Relaxed crystal structures

LiCa2Ir3 (P63/mmc), relaxed in r2SCAN:
{"group": "P6_3/mmc", "cell": {"a": 5.307, "c": 8.779}, "sites": [["Ca", "4f", "1/3", "2/3", 0.0714], ["Li", "2a", 0, 0, 0], ["Ir", "6h", 0.8326, 0.6652, 0.25]]}

LiY2Ir3 (P63/mmc), relaxed in r2SCAN:
{"group": "P6_3/mmc", "cell": {"a": 5.452, "c": 8.108}, "sites": [["Y", "4f", "1/3", "2/3", 0.0605], ["Li", "2a", 0, 0, 0], ["Ir", "6h", 0.8353, 0.6706, 0.25]]}

NaPt (P63/mmc), relaxed in r2SCAN:
{"group": "P6_3/mmc", "cell": {"a": 5.324, "c": 9.326}, "sites": [["Na", "4f", "1/3", "2/3", 0.08], ["Na", "2a", 0, 0, 0], ["Pt", "6h", 0.8314, 0.6628, 0.25]]}

Na2LiPt3 (P63/mmc), relaxed in r2SCAN:
{"group": "P6_3/mmc", "cell": {"a": 5.301, "c": 8.505}, "sites": [["Na", "4f", "1/3", "2/3", 0.0683], ["Li", "2a", 0, 0, 0], ["Pt", "6h", 0.8325, 0.665, 0.25]]}

Na2LiPt3 (P63/mmc), relaxed in PBE:
{"group": "P6_3/mmc", "cell": {"a": 5.348, "c": 8.631}, "sites": [["Na", "4f", "1/3", "2/3", 0.0681], ["Li", "2a", 0, 0, 0], ["Pt", "6h", 0.8326, 0.6652, 0.25]]}

Sr2CaIr3 (P63/mmc), relaxed in r2SCAN:
{"group": "P6_3/mmc", "cell": {"a": 5.749, "c": 9.061}, "sites": [["Sr", "4f", "1/3", "2/3", 0.075], ["Ca", "2a", 0, 0, 0], ["Ir", "6h", 0.8197, 0.6394, 0.25]]}

Ca2MgIr3 (P63/mmc), relaxed in r2SCAN:
{"group": "P6_3/mmc", "cell": {"a": 5.468, "c": 8.57}, "sites": [["Ca", "4f", "1/3", "2/3", 0.0717], ["Mg", "2a", 0, 0, 0], ["Ir", "6h", 0.8277, 0.6554, 0.25]]}

Na2LiPd3 (P63/mmc), relaxed in r2SCAN:
{"group": "P6_3/mmc", "cell": {"a": 5.354, "c": 8.431}, "sites": [["Na", "4f", "1/3", "2/3", 0.0683], ["Li", "2a", 0, 0, 0], ["Pd", "6h", 0.8326, 0.6652, 0.25]]}

NaPd (P63/mmc), relaxed in r2SCAN:
{"group": "P6_3/mmc", "cell": {"a": 5.387, "c": 9.218}, "sites": [["Na", "4f", "1/3", "2/3", 0.0785], ["Na", "2a", 0, 0, 0], ["Pd", "6h", 0.8309, 0.6618, 0.25]]}
